Relaxed structures from a DFT study of these cases:
- (ethylcyclopentadienyl)(pyrrolyl)ruthenium adsorbed on a full inhibitor layer of butanethiol (bound by BuSH → C4H9S* + ½ H2; 5.7 per nm²) on bare Ru(0001)
- the reaction Ru(EtCp)(NC4H4) → C11H12NRu* + H* (by C-H scission; Ru(EtCp)(NC4H4) = (ethylcyclopentadienyl)(pyrrolyl)ruthenium) at a full inhibitor layer of butanethiol (bound by BuSH → C4H9S* + ½ H2; 5.7 per nm²) on bare Ru(0001)
- the reaction Ru(EtCp)(NC4H4) → Ru(EtCp)* + NC4H4* (Ru(EtCp)(NC4H4) = (ethylcyclopentadienyl)(pyrrolyl)ruthenium) at a full inhibitor layer of butanethiol (bound by BuSH → C4H9S* + ½ H2; 5.7 per nm²) on bare Ru(0001)
- the reaction [C4H9S]* + Ru(EtCp)(NC4H4) → EtCp* + [C4H9S]Ru(NC4H4) (Ru(EtCp)(NC4H4) = (ethylcyclopentadienyl)(pyrrolyl)ruthenium) at a full inhibitor layer of butanethiol (bound by BuSH → C4H9S* + ½ H2; 5.7 per nm²) on bare Ru(0001)
- (ethylcyclopentadienyl)(pyrrolyl)ruthenium adsorbed on a full inhibitor layer of butanethiol (bound by BuSH → C4H9S* + ½ H2; 5.7 per nm²), less one molecule per cell, on bare Ru(0001)
- the reaction Ru(EtCp)(NC4H4) → C11H12NRu* + H* (by C-H scission; Ru(EtCp)(NC4H4) = (ethylcyclopentadienyl)(pyrrolyl)ruthenium) at a full inhibitor layer of butanethiol (bound by BuSH → C4H9S* + ½ H2; 5.7 per nm²), less one molecule per cell, on bare Ru(0001)
- the reaction Ru(EtCp)(NC4H4) → Ru(EtCp)* + NC4H4* (Ru(EtCp)(NC4H4) = (ethylcyclopentadienyl)(pyrrolyl)ruthenium) at a full inhibitor layer of butanethiol (bound by BuSH → C4H9S* + ½ H2; 5.7 per nm²), less one molecule per cell, on bare Ru(0001)
- the reaction [C4H9S]* + Ru(EtCp)(NC4H4) → EtCp* + [C4H9S]Ru(NC4H4) (Ru(EtCp)(NC4H4) = (ethylcyclopentadienyl)(pyrrolyl)ruthenium) at a full inhibitor layer of butanethiol (bound by BuSH → C4H9S* + ½ H2; 5.7 per nm²), less one molecule per cell, on bare Ru(0001)

They can include metastable forms and reference structures, such as a clean host or a free molecule. Learned potentials proposed many of the starting structures, and made any amorphous part.

A slab (C43H85NRu101S8), relaxed in r2SCAN+rVV10 with the first 50 atoms held:
238
Lattice="13.485 0 0 -6.7425 11.6784 0 0 0 30" pbc="T T F"
Ru 0 1.557 6
Ru 2.697 1.557 6
Ru 5.394 1.557 6
Ru 8.091 1.557 6
Ru 10.788 1.557 6
Ru -1.349 3.893 6
Ru 1.348 3.893 6
Ru 4.045 3.893 6
Ru 6.742 3.893 6
Ru 9.439 3.893 6
Ru -2.697 6.229 6
Ru 0 6.229 6
Ru 2.697 6.229 6
Ru 5.394 6.229 6
Ru 8.091 6.229 6
Ru -4.046 8.564 6
Ru -1.349 8.564 6
Ru 1.348 8.564 6
Ru 4.045 8.564 6
Ru 6.742 8.564 6
Ru -5.394 10.9 6
Ru -2.697 10.9 6
Ru 0 10.9 6
Ru 2.697 10.9 6
Ru 5.394 10.9 6
Ru 1.348 0.779 8.126
Ru 4.045 0.779 8.126
Ru 6.742 0.779 8.126
Ru 9.439 0.779 8.126
Ru 12.136 0.779 8.126
Ru 0 3.114 8.126
Ru 2.697 3.114 8.126
Ru 5.394 3.114 8.126
Ru 8.091 3.114 8.126
Ru 10.788 3.114 8.126
Ru -1.349 5.45 8.126
Ru 1.348 5.45 8.126
Ru 4.045 5.45 8.126
Ru 6.742 5.45 8.126
Ru 9.439 5.45 8.126
Ru -2.697 7.786 8.126
Ru 0 7.786 8.126
Ru 2.697 7.786 8.126
Ru 5.394 7.786 8.126
Ru 8.091 7.786 8.126
Ru -4.046 10.121 8.126
Ru -1.349 10.121 8.126
Ru 1.348 10.121 8.126
Ru 4.045 10.121 8.126
Ru 6.742 10.121 8.126
Ru 5.389 1.559 10.234
Ru 8.096 1.558 10.238
Ru 10.791 1.56 10.234
Ru -1.358 3.892 10.248
Ru -2.706 6.241 10.233
Ru -0.006 6.227 10.233
Ru -4.047 8.569 10.233
Ru 4.051 8.562 10.234
Ru -5.391 10.909 10.247
Ru -2.7 10.907 10.234
Ru 0.007 10.906 10.244
Ru 2.705 10.904 10.241
Ru 0.007 1.55 10.257
Ru 2.683 1.559 10.252
Ru 1.356 3.885 10.256
Ru 4.042 3.889 10.259
Ru 6.739 3.897 10.252
Ru 9.447 3.897 10.26
Ru 2.695 6.23 10.269
Ru 5.397 6.233 10.252
Ru 8.092 6.23 10.254
Ru -1.354 8.555 10.256
Ru 1.353 8.555 10.252
Ru 6.744 8.563 10.256
Ru 5.395 10.9 10.267
Ru 1.352 0.777 12.301
Ru 4.028 0.764 12.309
Ru 6.792 0.771 12.301
Ru 9.449 0.771 12.302
Ru 0.01 3.135 12.326
Ru 5.412 3.099 12.317
Ru 10.791 3.097 12.33
Ru 8.094 3.162 12.322
Ru 4.039 5.419 12.334
Ru 9.422 5.429 12.327
Ru -1.36 5.452 12.299
Ru 1.33 5.472 12.31
Ru 6.742 5.468 12.281
Ru -2.696 7.769 12.328
Ru 0.003 7.821 12.322
Ru 2.698 7.766 12.332
Ru 5.426 7.766 12.336
Ru 8.063 7.787 12.334
Ru -4.044 10.138 12.302
Ru -1.351 10.113 12.3
Ru 1.352 10.126 12.315
Ru 4.051 10.125 12.326
Ru 6.763 10.158 12.287
Ru 12.192 0.744 12.351
Ru 2.693 3.129 12.361
S 5.418 1.446 14.004
S 4.068 8.534 14.013
S 10.76 1.498 14.063
S -0.215 4.642 14.099
S -4.073 8.621 14.054
S 0.019 9.356 14.078
S 3.593 4.209 14.306
S 8.639 4.407 14.302
H -4.354 11.409 14.823
H 6.319 4.871 14.898
H 7.333 6.326 15.045
H -5.873 10.62 15.149
C 7.28 5.254 15.259
H -2.032 3.894 15.441
H 9.364 0.17 15.474
H 2.402 5.989 15.48
C 9.807 1.158 15.617
H 9.008 1.906 15.575
C -4.876 10.799 15.575
C 4.881 1.104 15.727
C -1.016 4.201 15.702
H 1.658 4.403 15.716
C 2.607 4.936 15.694
H 0.889 7.871 15.717
C -4.148 9.479 15.706
H 4.82 0.013 15.787
H 3.871 1.518 15.778
C 4.181 8.43 15.848
C 0.138 8.663 15.78
H 1.559 1.833 15.864
H 5.359 10.213 15.92
H -0.833 8.197 15.967
H -3.096 9.612 15.982
H -0.461 3.332 16.062
H 4.252 7.363 16.069
H 6.29 8.733 16.081
H 0.022 1.05 16.17
H 3.228 8.812 16.229
H -1.695 6.113 16.393
H -4.62 8.798 16.418
C 5.358 9.221 16.389
C 1.012 1.231 16.599
H 5.829 2.788 16.618
H 1.459 10.143 16.608
H 6.805 1.325 16.668
C 7.442 4.97 16.745
C -1.004 5.325 16.716
C 5.783 1.707 16.78
H -0.008 5.78 16.765
C 0.487 9.691 16.839
H -0.242 10.511 16.822
C 10.602 1.257 16.903
H 11.258 2.131 16.883
H 7.626 3.899 16.889
H 9.498 5.566 16.946
C -5.014 11.59 16.867
H 11.25 0.381 17.019
C 3.366 4.723 16.992
H 4.328 5.249 16.959
H 3.61 3.658 17.084
H 6.486 5.182 17.244
H 2.72 0.106 17.293
H 8.347 6.833 17.334
C 8.54 5.759 17.442
H 0.888 1.828 17.509
H -5.546 10.999 17.617
C 5.312 9.362 17.911
H 8.904 0.572 18.031
H 9.092 2.31 17.991
C 9.65 1.372 18.089
H -2.399 4.386 18.065
C -1.393 4.818 18.103
C 5.26 1.424 18.186
H 4.22 1.765 18.246
H 1.606 4.659 18.227
C 2.581 5.16 18.225
H 2.37 6.235 18.16
H 1.17 8.168 18.192
C 0.515 9.047 18.223
H 4.391 9.892 18.19
H 6.15 9.988 18.234
H -3.005 9.979 18.301
H 5.224 0.34 18.357
H -0.721 3.996 18.383
H 4.534 7.389 18.402
H 6.301 7.5 18.387
H -0.485 8.666 18.455
C 5.382 8.031 18.649
C 8.615 5.402 18.92
H -1.981 6.75 18.894
H 6.102 3.181 19.132
H 8.838 4.339 19.059
C -1.334 5.91 19.161
N -4.657 8.955 19.206
C -3.398 9.53 19.2
H 2.016 10.299 19.169
H 7.114 1.745 19.267
C 6.08 2.098 19.276
H -0.316 6.296 19.262
C 0.981 9.984 19.328
H -0.037 0.373 19.387
C 10.352 1.325 19.437
H 2.386 1.549 19.424
H 7.656 5.596 19.411
H 9.378 5.977 19.444
H 0.366 10.888 19.371
H 11.101 2.118 19.519
C 3.319 4.851 19.522
H 4.296 5.339 19.546
H 10.868 0.37 19.575
H 3.489 3.776 19.624
H 5.379 8.179 19.732
H -1.654 5.543 20.139
C 0.631 0.422 20.236
C 1.918 1.041 20.252
H 9.646 1.442 20.263
H 5.667 1.898 20.268
H 0.932 9.498 20.306
H 2.755 5.181 20.397
C -4.836 8.463 20.488
C -2.762 9.402 20.469
H -1.778 9.754 20.736
Ru -4.602 10.593 20.652
H 7.746 7.934 20.75
H 5.36 10.43 21.076
C -3.69 8.71 21.3
C -6.362 11.52 21.521
C 2.477 0.851 21.554
H 3.445 1.195 21.886
C 5.862 10.845 21.956
H 11.432 0.991 22.057
C 1.529 0.115 22.336
H -3.555 8.428 22.333
H 6.103 10 22.607
C 11.669 0.132 22.686
H 3.99 11.32 22.959
H -5.084 11.483 23.363
H 12.136 0.506 23.599

A slab (C32H72Ru100S8), relaxed in r2SCAN+rVV10 with the first 50 atoms held:
212
Lattice="13.485 0 0 -6.7425 11.6784 0 0 0 27.5" pbc="T T F"
Ru 0 1.557 6
Ru 2.697 1.557 6
Ru 5.394 1.557 6
Ru 8.091 1.557 6
Ru 10.788 1.557 6
Ru -1.349 3.893 6
Ru 1.348 3.893 6
Ru 4.045 3.893 6
Ru 6.742 3.893 6
Ru 9.439 3.893 6
Ru -2.697 6.229 6
Ru 0 6.229 6
Ru 2.697 6.229 6
Ru 5.394 6.229 6
Ru 8.091 6.229 6
Ru -4.046 8.564 6
Ru -1.349 8.564 6
Ru 1.348 8.564 6
Ru 4.045 8.564 6
Ru 6.742 8.564 6
Ru -5.394 10.9 6
Ru -2.697 10.9 6
Ru 0 10.9 6
Ru 2.697 10.9 6
Ru 5.394 10.9 6
Ru 1.348 0.779 8.126
Ru 4.045 0.779 8.126
Ru 6.742 0.779 8.126
Ru 9.439 0.779 8.126
Ru 12.136 0.779 8.126
Ru 0 3.114 8.126
Ru 2.697 3.114 8.126
Ru 5.394 3.114 8.126
Ru 8.091 3.114 8.126
Ru 10.788 3.114 8.126
Ru -1.349 5.45 8.126
Ru 1.348 5.45 8.126
Ru 4.045 5.45 8.126
Ru 6.742 5.45 8.126
Ru 9.439 5.45 8.126
Ru -2.697 7.786 8.126
Ru 0 7.786 8.126
Ru 2.697 7.786 8.126
Ru 5.394 7.786 8.126
Ru 8.091 7.786 8.126
Ru -4.046 10.121 8.126
Ru -1.349 10.121 8.126
Ru 1.348 10.121 8.126
Ru 4.045 10.121 8.126
Ru 6.742 10.121 8.126
Ru 2.7 1.54 10.234
Ru 8.075 1.544 10.243
Ru 0.011 1.557 10.22
Ru -1.348 3.888 10.22
Ru 1.356 3.888 10.23
Ru 6.729 3.899 10.214
Ru -0.009 6.24 10.241
Ru 2.708 6.217 10.242
Ru 5.386 6.235 10.249
Ru 8.1 6.237 10.225
Ru -4.045 8.564 10.243
Ru -1.348 8.572 10.24
Ru 1.353 8.564 10.249
Ru 4.043 8.554 10.234
Ru -2.702 10.888 10.238
Ru -0.002 10.895 10.239
Ru 5.381 10.895 10.246
Ru 5.387 1.548 10.258
Ru 10.795 1.577 10.259
Ru 4.042 3.897 10.275
Ru 9.452 3.889 10.267
Ru -2.692 6.212 10.264
Ru 6.724 8.567 10.256
Ru -5.394 10.893 10.251
Ru 2.725 10.878 10.274
Ru 12.191 0.726 12.311
Ru 1.374 0.765 12.28
Ru 4.006 0.77 12.288
Ru 6.693 0.781 12.323
Ru 9.418 0.757 12.289
Ru 0.01 3.08 12.281
Ru 2.68 3.061 12.34
Ru 5.425 3.056 12.299
Ru 8.071 3.087 12.284
Ru 6.745 5.438 12.266
Ru -1.313 5.499 12.325
Ru 1.354 5.496 12.304
Ru 9.4 5.461 12.312
Ru -2.707 7.794 12.332
Ru -0.014 7.762 12.279
Ru 2.664 7.787 12.309
Ru 5.428 7.779 12.335
Ru 8.121 7.791 12.332
Ru -1.354 10.121 12.324
Ru 1.319 10.105 12.325
Ru 6.797 10.118 12.284
Ru -4.053 10.155 12.294
Ru 10.75 3.104 12.545
Ru 4.09 5.387 12.598
Ru 4.076 10.149 12.573
S -1.168 3.935 14.007
S 9.212 2.277 14.056
S 2.492 4.553 14.064
S -4.029 7.157 14.146
S 3.864 8.415 14.104
S 5.755 4.896 14.23
S -0.033 10.649 14.163
S 4.845 11.515 14.338
H 7.053 10.421 14.578
H 6.446 6.984 15.209
H 0.095 8.531 15.285
C 6.233 10.723 15.254
H -3.793 9.152 15.428
H 4.263 2.848 15.506
H -1.487 9.275 15.496
C 5.95 6.102 15.621
C -0.414 9.462 15.554
H 3.045 10.061 15.623
H 0.126 3.022 15.744
C -0.905 3.383 15.745
C -4.21 8.175 15.693
H 2.12 8.551 15.713
C 3.121 8.977 15.73
H 5.836 9.817 15.714
H 0.5 0.853 15.788
C 8.971 2.811 15.8
H 2.699 2.202 15.933
H 11.924 2.52 15.872
H 7.91 3.067 15.854
H 9.554 3.73 15.903
C 2.787 4.35 15.88
H 4.943 6.389 15.922
H 8.202 8.298 15.858
C 3.412 2.999 16.178
H 3.43 5.177 16.187
C -0.005 0.024 16.297
H 1.811 4.48 16.355
H 7.757 5.321 16.465
H -0.513 5.328 16.575
H 8.709 0.878 16.687
H 10.371 1.42 16.671
H -2.484 7.321 16.651
H 12.62 0.456 16.826
C 9.342 1.761 16.827
C -1.111 4.437 16.809
H -2.155 4.768 16.827
C 6.713 5.463 16.763
H 4.951 8.432 16.758
H -4.875 10.79 16.812
C -3.526 7.557 16.898
C -0.005 9.991 16.915
H 0.973 10.479 16.853
H 6.31 4.46 16.951
C 3.892 8.587 16.984
H 9.477 6.603 17.143
H 5.543 1.554 17.192
H -0.715 10.765 17.228
C -5.812 11.06 17.308
H 3.527 7.628 17.372
H 4.05 0.71 17.584
C 3.883 2.873 17.624
H 7.226 10.121 17.656
H 4.184 10.597 17.658
C 4.661 1.58 17.84
H -0.829 8.227 17.825
H 0.916 8.241 17.765
H 4.518 3.73 17.874
H 7.122 7.247 17.907
H -2.991 9.386 17.904
C 0.042 8.875 17.958
H 0.345 3.583 18.141
C 6.642 6.272 18.055
C -3.59 8.489 18.111
C 3.78 9.661 18.062
H 1.609 1.247 18.169
C 9.178 2.311 18.241
C -0.712 3.875 18.173
H -4.618 8.84 18.233
H 3.028 2.924 18.309
H 9.756 3.24 18.332
H 5.593 6.484 18.29
H 2.724 9.856 18.271
H 8.13 2.59 18.402
H -1.27 2.95 18.354
C 1.206 0.287 18.499
H 4.993 1.468 18.875
H 8.323 5.282 19.003
H 0.284 0.49 19.053
H 10.674 1.052 19.179
C 7.285 5.54 19.224
H -0.394 5.781 19.154
H 5.565 9.119 19.169
H -4.818 11.52 19.192
H 9.036 0.407 19.265
C 9.623 1.327 19.313
C -0.946 4.85 19.315
H 6.756 4.605 19.431
H -2.005 5.106 19.396
H -2.106 7.493 19.353
C -3.135 7.844 19.412
C 4.501 9.292 19.35
C 0.073 9.397 19.388
H -0.83 9.971 19.608
H 0.929 10.056 19.553
H -3.763 6.986 19.658
H 4.089 8.376 19.783
H 7.272 6.141 20.135
H 0.136 8.583 20.113
H 4.414 10.083 20.098
H -3.197 8.55 20.244
H 9.511 1.746 20.314
H -0.629 4.432 20.272

A slab (C43H85NRu101S8), relaxed in r2SCAN+rVV10 with the first 50 atoms held:
238
Lattice="13.485 0 0 -6.7425 11.6784 0 0 0 30" pbc="T T F"
Ru 0 1.557 6
Ru 2.697 1.557 6
Ru 5.394 1.557 6
Ru 8.091 1.557 6
Ru 10.788 1.557 6
Ru -1.349 3.893 6
Ru 1.348 3.893 6
Ru 4.045 3.893 6
Ru 6.742 3.893 6
Ru 9.439 3.893 6
Ru -2.697 6.229 6
Ru 0 6.229 6
Ru 2.697 6.229 6
Ru 5.394 6.229 6
Ru 8.091 6.229 6
Ru -4.046 8.564 6
Ru -1.349 8.564 6
Ru 1.348 8.564 6
Ru 4.045 8.564 6
Ru 6.742 8.564 6
Ru -5.394 10.9 6
Ru -2.697 10.9 6
Ru 0 10.9 6
Ru 2.697 10.9 6
Ru 5.394 10.9 6
Ru 1.348 0.779 8.126
Ru 4.045 0.779 8.126
Ru 6.742 0.779 8.126
Ru 9.439 0.779 8.126
Ru 12.136 0.779 8.126
Ru 0 3.114 8.126
Ru 2.697 3.114 8.126
Ru 5.394 3.114 8.126
Ru 8.091 3.114 8.126
Ru 10.788 3.114 8.126
Ru -1.349 5.45 8.126
Ru 1.348 5.45 8.126
Ru 4.045 5.45 8.126
Ru 6.742 5.45 8.126
Ru 9.439 5.45 8.126
Ru -2.697 7.786 8.126
Ru 0 7.786 8.126
Ru 2.697 7.786 8.126
Ru 5.394 7.786 8.126
Ru 8.091 7.786 8.126
Ru -4.046 10.121 8.126
Ru -1.349 10.121 8.126
Ru 1.348 10.121 8.126
Ru 4.045 10.121 8.126
Ru 6.742 10.121 8.126
Ru 0.014 1.544 10.232
Ru 2.711 1.542 10.246
Ru 5.39 1.548 10.242
Ru 8.094 1.531 10.232
Ru -1.363 3.883 10.241
Ru 1.353 3.896 10.211
Ru 6.738 3.897 10.227
Ru 9.448 3.898 10.243
Ru -0.017 6.237 10.222
Ru 2.704 6.222 10.222
Ru 5.384 6.238 10.242
Ru 8.111 6.233 10.242
Ru -1.348 8.56 10.243
Ru 1.354 8.561 10.219
Ru 4.042 8.557 10.232
Ru 6.714 8.574 10.247
Ru 10.797 1.58 10.272
Ru 4.049 3.904 10.257
Ru -2.707 6.202 10.287
Ru -4.046 8.567 10.257
Ru -5.399 10.891 10.255
Ru -2.685 10.901 10.26
Ru -0.008 10.897 10.254
Ru 2.711 10.876 10.28
Ru 5.381 10.896 10.252
Ru 8.037 3.054 12.248
Ru 9.409 0.742 12.289
Ru 12.173 0.732 12.309
Ru 1.362 0.781 12.294
Ru 4.005 0.768 12.333
Ru 6.739 0.765 12.299
Ru 0.033 3.095 12.251
Ru 2.671 3.112 12.278
Ru 5.423 3.066 12.29
Ru 6.699 5.446 12.269
Ru -1.298 5.482 12.323
Ru 1.354 5.492 12.251
Ru -2.723 7.793 12.325
Ru 0.005 7.784 12.318
Ru 2.688 7.802 12.296
Ru 5.423 7.799 12.33
Ru 8.092 7.798 12.32
Ru -4.07 10.123 12.299
Ru 1.34 10.145 12.31
Ru 6.775 10.093 12.287
Ru -1.337 10.099 12.382
Ru 10.854 3.085 12.53
Ru 9.387 5.454 12.484
Ru 4.072 5.412 12.557
Ru 4.066 10.158 12.594
S 9.249 3.677 14.012
S 2.453 4.682 14.04
S -1.053 3.86 14.072
S -4.102 7.222 14.145
S 3.849 8.418 14.146
N 3.086 0.42 14.21
S 5.659 4.789 14.188
S -0.364 8.962 14.252
S 4.726 11.6 14.331
H 2.081 2.257 14.615
H 6.9 2.407 14.554
H -2.801 10.191 14.61
Ru 0.172 11.112 14.58
C 2.332 1.278 14.984
C -3.455 10.97 14.974
H 6.955 10.991 15.114
H 9.183 1.066 15.213
C 6.977 1.54 15.185
H -1.454 7.124 15.323
C 8.18 0.849 15.547
H 5.764 9.726 15.458
C 5.945 10.803 15.487
H 6.937 6.24 15.567
H 2.064 8.948 15.625
H -0.01 2.434 15.65
C -0.921 3.032 15.725
C 5.962 5.784 15.727
H 5.229 6.593 15.722
H 7.708 8.026 15.701
C -1.131 8.097 15.699
H -4.308 8.964 15.713
H 4.859 1.251 15.81
H 11.723 2.338 15.757
C 9.301 4.281 15.761
H 8.426 4.928 15.781
H 10.184 4.921 15.781
C 2.55 5.18 15.805
C 8.794 7.952 15.777
C 3.139 9.056 15.757
H 3.362 10.122 15.75
C 5.893 0.952 15.897
H 1.689 5.836 15.949
H 3.454 5.777 15.895
H -2.007 8.685 15.984
C 2.114 0.728 16.235
C -4.026 11.142 16.225
C 1.078 11.559 16.534
H 1.654 3.409 16.621
H 3.39 3.353 16.572
H 0.668 7.318 16.584
H 10.068 2.547 16.809
H 8.335 2.694 16.821
C 2.545 4.019 16.775
H -0.05 4.663 16.834
C -0.329 11.634 16.769
H 12.851 0.727 16.895
C 9.254 3.272 16.89
C -0.893 3.97 16.917
H -1.79 4.591 16.93
H -3.191 6.93 16.942
C -0.152 7.991 16.854
C 5.735 11.381 16.879
H 6.73 4.213 16.985
H 5.002 4.364 17.031
C 5.921 4.95 16.996
C 9.248 7.234 17.034
H 4.752 8.344 16.985
C 3.659 8.385 17.013
H 0.302 8.97 17.02
H 1.603 1.192 17.064
H 3.309 7.351 17.065
H -3.975 10.457 17.054
H 1.761 10.911 17.059
H 4.659 11.452 17.087
H 8.68 6.314 17.157
H -1.813 10.257 17.47
H -5.999 10.523 17.754
C -1.079 10.957 17.874
H -1.188 6.492 18.002
H 6.045 9.563 17.986
C 6.422 10.591 17.984
C -0.812 7.51 18.143
H 4.201 0.838 18.187
H 0.101 2.545 18.168
H 11.851 2.455 18.24
C -0.801 3.163 18.212
C 2.579 4.52 18.214
C 6.015 5.831 18.242
H 6.918 6.445 18.186
H 5.184 6.538 18.23
C 9.284 3.923 18.268
H 8.448 4.621 18.348
H 3.405 5.227 18.332
C -4.41 8.07 18.304
H -1.687 8.133 18.344
H 8.06 8.476 18.337
H -3.741 8.936 18.27
H 2.123 9.146 18.31
C 3.215 9.105 18.287
H 3.561 10.142 18.26
H 10.184 4.528 18.393
H 1.669 5.099 18.4
H -0.377 10.373 18.474
C 4.943 0.287 18.767
H 3.648 2.857 19.096
H 5.647 1.006 19.194
H 1.901 2.682 19.163
C 2.715 3.405 19.242
H 1.035 6.998 19.171
H 10.006 2.178 19.346
H 8.253 2.311 19.278
H -0.057 0.526 19.41
C 9.176 2.888 19.38
C 0.109 7.548 19.355
C 6.233 11.211 19.362
C -0.787 3.977 19.499
H 0.064 4.657 19.539
H 6.805 4.331 19.611
H -1.691 4.579 19.609
C 5.994 5.06 19.555
H -3.145 6.829 19.566
C -4.139 7.281 19.581
H 3.385 7.398 19.624
C 3.717 8.438 19.562
H 4.809 8.439 19.607
H 0.386 8.573 19.611
H 5.173 11.322 19.607
H -2.317 11.463 19.589
H 5.06 4.51 19.676
H 8.622 6.474 19.71
H 6.692 10.6 20.143
H -0.373 7.108 20.231
H 2.71 3.798 20.261
H -0.724 3.32 20.369
H 9.176 3.356 20.367
H 6.093 5.736 20.408
H 3.349 8.957 20.449
H -4.2 7.925 20.46

A slab (C32H72Ru100S8), relaxed in r2SCAN+rVV10 with the first 50 atoms held:
212
Lattice="13.485 0 0 -6.7425 11.6784 0 0 0 27.5" pbc="T T F"
Ru 0 1.557 6
Ru 2.697 1.557 6
Ru 5.394 1.557 6
Ru 8.091 1.557 6
Ru 10.788 1.557 6
Ru -1.349 3.893 6
Ru 1.348 3.893 6
Ru 4.045 3.893 6
Ru 6.742 3.893 6
Ru 9.439 3.893 6
Ru -2.697 6.229 6
Ru 0 6.229 6
Ru 2.697 6.229 6
Ru 5.394 6.229 6
Ru 8.091 6.229 6
Ru -4.046 8.564 6
Ru -1.349 8.564 6
Ru 1.348 8.564 6
Ru 4.045 8.564 6
Ru 6.742 8.564 6
Ru -5.394 10.9 6
Ru -2.697 10.9 6
Ru 0 10.9 6
Ru 2.697 10.9 6
Ru 5.394 10.9 6
Ru 1.348 0.779 8.126
Ru 4.045 0.779 8.126
Ru 6.742 0.779 8.126
Ru 9.439 0.779 8.126
Ru 12.136 0.779 8.126
Ru 0 3.114 8.126
Ru 2.697 3.114 8.126
Ru 5.394 3.114 8.126
Ru 8.091 3.114 8.126
Ru 10.788 3.114 8.126
Ru -1.349 5.45 8.126
Ru 1.348 5.45 8.126
Ru 4.045 5.45 8.126
Ru 6.742 5.45 8.126
Ru 9.439 5.45 8.126
Ru -2.697 7.786 8.126
Ru 0 7.786 8.126
Ru 2.697 7.786 8.126
Ru 5.394 7.786 8.126
Ru 8.091 7.786 8.126
Ru -4.046 10.121 8.126
Ru -1.349 10.121 8.126
Ru 1.348 10.121 8.126
Ru 4.045 10.121 8.126
Ru 6.742 10.121 8.126
Ru 8.099 1.549 10.239
Ru 5.388 1.554 10.237
Ru 10.793 1.56 10.234
Ru -1.353 3.891 10.247
Ru 6.733 3.901 10.248
Ru -2.701 6.239 10.239
Ru -0.005 6.226 10.237
Ru 5.394 6.232 10.239
Ru 8.083 6.23 10.243
Ru -4.045 8.572 10.234
Ru 4.052 8.566 10.236
Ru 0.007 10.902 10.244
Ru 2.705 10.903 10.227
Ru 0.006 1.551 10.264
Ru 2.679 1.559 10.254
Ru 1.357 3.886 10.257
Ru 4.043 3.894 10.259
Ru 9.457 3.891 10.253
Ru 2.696 6.229 10.273
Ru -1.35 8.554 10.252
Ru 1.358 8.555 10.26
Ru 6.741 8.563 10.25
Ru -5.389 10.909 10.26
Ru -2.703 10.903 10.254
Ru 5.397 10.903 10.258
Ru 1.349 0.781 12.309
Ru 4.026 0.769 12.317
Ru 6.787 0.763 12.301
Ru 9.446 0.759 12.299
Ru 0.011 3.137 12.329
Ru 5.403 3.094 12.313
Ru 8.078 3.125 12.29
Ru 10.793 3.098 12.326
Ru -1.358 5.449 12.307
Ru 4.047 5.423 12.328
Ru 6.784 5.443 12.308
Ru 1.339 5.471 12.311
Ru 9.43 5.451 12.312
Ru -2.688 7.766 12.323
Ru 0.007 7.822 12.324
Ru 2.703 7.769 12.339
Ru 5.438 7.767 12.334
Ru 8.082 7.799 12.313
Ru -1.35 10.114 12.299
Ru 1.351 10.121 12.315
Ru 4.056 10.101 12.304
Ru -4.059 10.171 12.348
Ru 6.754 10.157 12.286
Ru 12.181 0.747 12.351
Ru 2.696 3.133 12.362
S 5.42 1.44 14.012
S -4.078 8.574 14.018
S 4.117 8.583 14.044
S 10.71 1.535 14.055
S -0.202 4.643 14.104
S 8.124 4.645 14.118
S 0.066 9.349 14.096
S 3.622 4.226 14.299
H -1.98 3.782 15.419
H 2.475 6.022 15.483
H 7.022 6.287 15.462
H 9.14 0.583 15.586
H 6.228 4.711 15.577
C 7.196 5.219 15.618
H 1.431 8.1 15.583
H 5.273 9.934 15.611
C 4.921 1.072 15.741
C 9.84 1.414 15.696
H 9.261 2.342 15.746
C -0.994 4.16 15.697
H 1.672 4.46 15.671
C 2.64 4.96 15.683
C 0.48 8.62 15.737
C 4.354 9.348 15.707
H 3.902 1.463 15.82
C -4.524 8.4 15.796
H 3.516 10.043 15.814
H -1.859 11.658 15.787
H -0.295 7.872 15.916
H 7.917 8.72 15.865
H 9.017 7.326 15.989
H -0.39 3.328 16.073
H -1.754 6.065 16.328
H -3.691 10.246 16.509
H 6.862 1.296 16.641
H -2.586 8.878 16.585
H 5.879 2.756 16.656
C -1.077 5.287 16.706
H 5.253 7.667 16.7
C -3.631 9.177 16.74
H 1.351 10.357 16.668
H 11.287 0.288 16.82
C 5.841 1.668 16.785
H 8.998 5.298 16.79
H -0.092 5.752 16.825
C 10.755 1.242 16.891
H 11.519 2.022 16.901
C 7.967 4.933 16.892
H 3.507 7.751 16.868
C 4.418 8.361 16.853
C 0.55 9.634 16.864
H -0.383 10.208 16.903
H 3.66 3.654 17.042
H 8.04 3.85 17.044
C 3.354 4.706 16.999
H 4.277 5.297 17.047
H 7.232 6.659 17.939
H 10.902 4.394 17.967
H 1.543 4.447 18.125
C -1.56 4.776 18.063
C 7.318 5.579 18.112
H 1.689 8.331 18.141
H 9.164 0.54 18.153
C 5.351 1.327 18.189
C 9.954 1.299 18.189
H 9.438 2.265 18.245
C 2.478 5.015 18.21
H 6.293 5.205 18.215
H 2.189 6.073 18.193
C -4.038 8.922 18.189
C 0.776 8.933 18.202
C 4.573 9.095 18.182
H 5.51 9.665 18.167
H 5.353 0.239 18.308
H 4.304 1.639 18.286
H -5.083 9.225 18.327
H 3.77 9.838 18.268
H -0.944 3.918 18.358
H -4.012 7.842 18.379
H -0.042 8.222 18.363
H -2.051 6.734 18.864
H -2.108 9.351 19.073
H -3.217 10.724 19.067
H 7.229 1.667 19.218
H 6.146 3.061 19.21
C -1.491 5.838 19.15
C -3.155 9.641 19.197
C 6.182 1.972 19.288
H 9.106 5.738 19.327
H -0.455 6.141 19.327
H 5.335 7.42 19.332
H 1.737 10.539 19.308
H 11.324 0.139 19.408
C 10.811 1.103 19.432
C 8.098 5.324 19.395
C 4.544 8.173 19.392
C 0.87 9.88 19.391
H 11.574 1.881 19.503
C 3.164 4.678 19.527
H 3.59 7.644 19.457
H -0.017 10.513 19.466
H 3.381 3.609 19.588
H 8.196 4.252 19.589
H 4.112 5.212 19.624
H -1.901 5.476 20.096
H -3.444 9.408 20.224
H 10.209 1.141 20.343
H 5.819 1.698 20.28
H 7.609 5.776 20.261
H 4.679 8.729 20.322
H 0.965 9.328 20.329
H 2.544 4.942 20.386
